Relaxed surfaces of LuZnCuSe3 (R3m)

Miller indices refer to the conventional cell with roughly a = 4.0 Å, c = 28.9 Å. A slab's termination, or an adsorbate's site, needn't be the most stable one. Unless it was free, the lattice is the bulk crystal's, which may come from another functional.

A (1 0 -1 10) slab (5 Cu, 5 Lu, 15 Se and 5 Zn atoms), relaxed in r2SCAN with the first 9 atoms held:
30
Lattice="4.0105 0 0 0 15.075 0 0 0 25.0957" pbc="T T F"
Cu 0 10.784 10.688
Se 2.005 12.196 10.802
Se 0 3.602 12.069
Zn 2.005 7.885 12.357
Lu 2.005 1.75 12.483
Se 0 9.252 12.525
Cu 2.005 13.452 12.912
Se 0 14.864 13.027
Se 2.005 6.27 14.293
Se 0 13.343 7.569
Se 0 4.049 7.949
Lu 2.005 11.571 8.184
Se 0 9.633 8.423
Zn 2.005 2.934 8.514
Cu 2.005 8.59 9.073
Se 2.005 0.932 9.835
Zn 0 5.26 10.067
Lu 0 14.126 10.174
Se 2.005 6.596 10.302
Lu 0 4.392 14.708
Zn 0 10.466 14.695
Se 2.005 11.869 14.71
Cu 0 0.933 15.239
Se 2.005 2.44 15.281
Zn 2.005 13.598 16.384
Se 0 9.031 16.737
Lu 2.005 7.253 16.769
Cu 2.005 4.126 16.965
Se 0 14.617 17.15
Se 0 5.239 17.558

A (11-20) slab (6 Cu, 6 Lu, 18 Se and 6 Zn atoms), relaxed in r2SCAN:
36
Lattice="6.9465 0 0 2.3155 9.6549 0 0 0 25.2664" pbc="T T F"
Se 2.148 1.486 7.429
Se 4.673 4.701 7.433
Se 6.988 8.182 7.51
Lu 6.869 0.06 7.954
Zn 2.608 3.77 8.129
Cu 5.086 6.89 8.158
Cu 8.028 7.225 9.439
Lu 3.403 0.06 9.456
Zn 5.72 4.156 9.524
Se 3.458 7.989 9.626
Se 5.707 1.597 9.735
Se 8.059 4.839 9.657
Se 2.272 1.553 11.578
Se 4.585 4.824 11.596
Se 6.918 8.035 11.588
Lu 6.913 0.035 11.738
Zn 2.263 4.077 11.679
Cu 4.609 7.209 11.709
Lu 3.44 0.035 13.528
Zn 5.736 4.077 13.587
Cu 8.083 7.209 13.558
Se 5.746 1.553 13.688
Se 8.058 4.824 13.67
Se 3.445 8.035 13.678
Se 2.233 1.597 15.531
Se 4.586 4.839 15.61
Se 6.931 7.989 15.64
Zn 2.247 4.156 15.742
Lu 6.876 0.06 15.811
Cu 4.554 7.225 15.827
Zn 6.081 3.77 17.137
Cu 8.559 6.89 17.108
Lu 3.396 0.06 17.312
Se 5.621 1.486 17.837
Se 1.2 4.701 17.834
Se 3.514 8.182 17.756

A (1 0 -1 10) slab (5 Cu, 5 Lu, 15 Se and 5 Zn atoms), relaxed in r2SCAN with the first 12 atoms held:
30
Lattice="4.0105 0 0 0 15.075 0 0 0 26.8182" pbc="T T F"
Se 0 3.602 12.069
Zn 2.005 7.885 12.357
Lu 2.005 1.75 12.483
Se 0 9.252 12.525
Cu 2.005 13.452 12.912
Se 0 14.864 13.027
Se 2.005 6.27 14.293
Zn 0 10.552 14.581
Lu 0 4.417 14.707
Se 2.005 11.92 14.749
Cu 0 1.044 15.137
Se 2.005 2.456 15.251
Se 0 13.427 7.56
Lu 2.005 11.716 8.208
Se 0 9.665 8.258
Cu 2.005 8.845 9.189
Se 2.005 1.054 9.871
Lu 0 14.318 10.146
Se 2.005 6.679 10.174
Cu 0 10.584 10.515
Zn 0 5.563 10.768
Se 2.005 12.216 10.832
Zn 2.005 13.611 16.367
Se 0 9.077 16.619
Lu 2.005 7.26 16.761
Se 0 14.651 17.091
Cu 2.005 3.865 17.405
Se 0 5.314 17.385
Zn 0 1.496 18.613
Se 2.005 2.46 19.341

A (10-17) slab (5 Cu, 5 Lu, 15 Se and 5 Zn atoms), relaxed in r2SCAN with the first 12 atoms held:
30
Lattice="4.0105 0 0 -2.0053 12.6054 0 0 0 27.419" pbc="T T F"
Zn 0 11.982 11.411
Se 0 0.693 11.818
Cu 2.005 4.758 12.941
Se 0 10.05 13.033
Lu 2.005 8.154 13.113
Se 0 6.127 13.303
Zn 0 1.609 14.072
Se 2.005 2.926 14.478
Cu 0 6.991 15.601
Se 2.005 12.283 15.693
Lu 0 10.387 15.773
Se 2.005 8.36 15.963
Se 0 1.814 7.641
Se 0 5.638 7.711
Lu 2.005 3.827 7.981
Cu 2.005 0.843 8.455
Se 0 11.149 9.039
Zn 2.005 9.953 9.441
Cu 0 2.254 10.027
Se 2.005 7.782 10.335
Lu 0 5.864 10.463
Se 2.005 3.835 10.671
Zn 2.005 3.72 16.902
Se 0 5.114 17.084
Lu 0 0.127 18.322
Cu 2.005 9.297 18.418
Se 2.005 1.932 18.579
Se 0 10.713 18.563
Zn 0 6.591 19.009
Se 2.005 7.462 19.911

A (10-11) slab (5 Cu, 5 Lu, 15 Se and 5 Zn atoms), relaxed in r2SCAN with the first 14 atoms held:
30
Lattice="4.0105 0 0 -2.0053 9.7241 0 0 0 31.7151" pbc="T T F"
Lu 2.005 0.432 12.019
Zn 0 4.567 12.689
Se 0 2.064 12.989
Cu 2.005 7.822 13.465
Se 2.005 5.447 13.75
Se 0 8.77 14.517
Lu 0 0.846 15.467
Zn 2.005 4.981 16.137
Se 2.005 2.477 16.438
Cu 0 8.235 16.913
Se 0 5.86 17.198
Se 2.005 9.183 17.966
Lu 2.005 1.259 18.916
Zn 0 5.394 19.586
Se 0 8.104 7.508
Lu 2.005 9.474 8.625
Se 2.005 1.599 9.417
Cu 0 7.491 9.812
Zn 2.005 3.897 9.881
Se 0 5.104 10.274
Se 2.005 8.315 11.086
Se 0 2.862 19.919
Se 2.005 6.007 20.816
Cu 2.005 8.313 21.16
Se 0 9.7 21.4
Lu 0 1.815 22.434
Cu 0 7.82 22.712
Zn 2.005 5.373 23.42
Se 2.005 2.901 23.785
Se 0 6.319 24.376
